Relaxed surfaces of NC21 (P-1)

Miller indices refer to the conventional cell with roughly a = 8.8 Å, b = 13.0 Å, c = 6.6 Å, alpha = 147.8°, beta = 78.1°, gamma = 93.0°. A slab's termination, or an adsorbate's site, needn't be the most stable one. Unless it was free, the lattice is the bulk crystal's, which may come from another functional.

A (001) slab (168 C and 8 N atoms), relaxed in r2SCAN+rVV10:
176
Lattice="8.8279 0 0 0.6737 12.9344 0 0 0 23.0469" pbc="T T F"
C 5.316 0.107 6.5
C 1.577 0.303 6.507
C 2.933 0.695 6.502
N 8.038 0.902 6.502
C 0.566 1.271 6.502
C 5.677 1.482 6.496
C 7.028 1.867 6.498
C 3.285 2.064 6.499
C 4.653 2.459 6.496
C 0.909 2.641 6.499
C 2.267 3.04 6.501
C 7.364 3.233 6.495
C 8.724 3.637 6.498
C 4.983 3.831 6.496
C 6.341 4.214 6.495
C 2.605 4.422 6.504
C 3.962 4.815 6.501
C 9.057 5 6.5
C 1.59 5.404 6.505
C 6.681 5.594 6.496
C 8.035 5.989 6.5
C 4.301 6.189 6.5
C 5.663 6.578 6.498
C 1.927 6.777 6.505
C 3.282 7.172 6.502
C 8.372 7.362 6.502
C 0.905 7.766 6.505
C 6.001 7.951 6.499
C 7.358 8.344 6.5
C 3.623 8.551 6.503
C 4.98 8.935 6.501
C 1.239 9.129 6.507
C 2.599 9.533 6.508
C 7.696 9.725 6.502
C 9.054 10.125 6.506
C 5.311 10.307 6.503
C 6.678 10.701 6.502
C 2.935 10.899 6.513
C 4.286 11.284 6.507
C 9.397 11.495 6.51
N 1.925 11.864 6.52
C 7.031 12.071 6.502
C 8.386 12.463 6.505
C 4.647 12.658 6.503
N 0.439 6.342 9.837
C 1.794 6.711 9.846
C 6.906 6.922 9.845
C 8.257 7.307 9.842
C 5.882 7.899 9.848
C 2.138 8.081 9.848
C 8.593 8.673 9.844
C 1.125 9.077 9.846
C 6.212 9.271 9.85
C 7.569 9.655 9.848
C 1.458 10.44 9.85
C 7.91 11.034 9.849
C 1.46 0.273 9.857
C 6.556 0.457 9.852
C 7.913 0.851 9.851
C 4.177 1.058 9.859
C 5.535 1.442 9.857
C 1.794 1.636 9.861
C 3.154 2.04 9.863
C 8.251 2.232 9.854
C 0.781 2.632 9.859
C 5.865 2.814 9.859
C 7.233 3.208 9.856
C 3.49 3.406 9.865
C 4.841 3.791 9.861
C 1.124 4.002 9.86
N 2.48 4.371 9.87
C 7.586 4.578 9.853
C 8.941 4.97 9.852
C 5.202 5.165 9.855
C 6.545 5.548 9.851
C 2.806 5.744 9.854
C 4.161 6.135 9.853
C 4.514 7.505 9.85
C 3.496 8.481 9.853
C 3.834 9.862 9.857
C 5.191 10.256 9.855
C 2.819 10.844 9.856
C 9.264 11.43 9.85
C 5.529 11.629 9.855
C 6.891 12.018 9.852
C 3.156 12.218 9.857
C 4.511 12.613 9.858
C 0.773 12.803 9.852
C 5.108 0.022 13.191
C 6.476 0.417 13.188
C 2.732 0.598 13.188
C 4.09 0.998 13.193
C 0.359 1.191 13.184
C 1.719 1.594 13.186
C 6.806 1.789 13.189
C 8.164 2.172 13.188
C 4.428 2.379 13.196
C 5.785 2.773 13.195
C 2.052 2.958 13.19
C 3.414 3.362 13.195
C 8.504 3.552 13.189
C 1.03 3.947 13.19
C 6.123 4.147 13.195
C 7.485 4.536 13.192
C 3.751 4.735 13.196
C 5.105 5.131 13.197
C 1.367 5.32 13.191
C 2.728 5.724 13.197
C 7.824 5.909 13.192
C 0.353 6.303 13.19
C 5.445 6.51 13.199
C 6.802 6.894 13.197
C 3.062 7.088 13.201
C 4.422 7.491 13.203
C 0.691 7.684 13.194
C 2.049 8.084 13.199
C 7.133 8.266 13.199
C 8.501 8.66 13.197
C 4.758 8.858 13.205
C 6.109 9.243 13.202
C 2.392 9.453 13.201
N 3.748 9.823 13.21
C 8.853 10.029 13.194
C 1.381 10.421 13.193
C 6.47 10.616 13.196
C 7.813 11 13.192
C 4.073 11.195 13.194
C 5.429 11.587 13.194
N 1.707 11.794 13.177
C 3.062 12.163 13.186
C 8.173 12.374 13.186
C 0.697 12.759 13.182
C 1.246 0.19 16.546
C 2.604 0.59 16.548
C 0.228 1.166 16.548
C 5.313 1.364 16.549
C 2.947 1.959 16.545
N 4.303 2.329 16.545
C 0.58 2.536 16.545
C 1.936 2.927 16.54
C 7.025 3.123 16.547
C 8.368 3.507 16.544
C 4.628 3.702 16.542
C 5.984 4.094 16.545
N 2.262 4.301 16.526
C 3.618 4.67 16.536
C 8.728 4.881 16.54
C 1.251 5.266 16.534
C 6.336 5.464 16.545
C 7.704 5.858 16.544
C 3.961 6.04 16.541
C 5.319 6.44 16.545
C 1.588 6.632 16.539
C 2.948 7.036 16.54
C 8.035 7.23 16.545
C 0.564 7.613 16.544
C 5.656 7.821 16.547
C 7.013 8.214 16.548
C 3.282 8.399 16.542
C 4.642 8.803 16.545
C 0.905 8.992 16.545
C 2.259 9.388 16.542
C 7.352 9.587 16.549
C 8.714 9.976 16.547
C 4.979 10.176 16.547
C 2.596 10.761 16.542
C 3.957 11.165 16.547
C 9.053 11.35 16.546
C 1.582 11.743 16.543
C 4.291 12.528 16.549
C 7.688 0.771 16.551
C 6.664 1.749 16.55
C 6.333 10.571 16.551
C 6.674 11.95 16.552
C 8.031 12.334 16.551
C 5.651 12.932 16.552
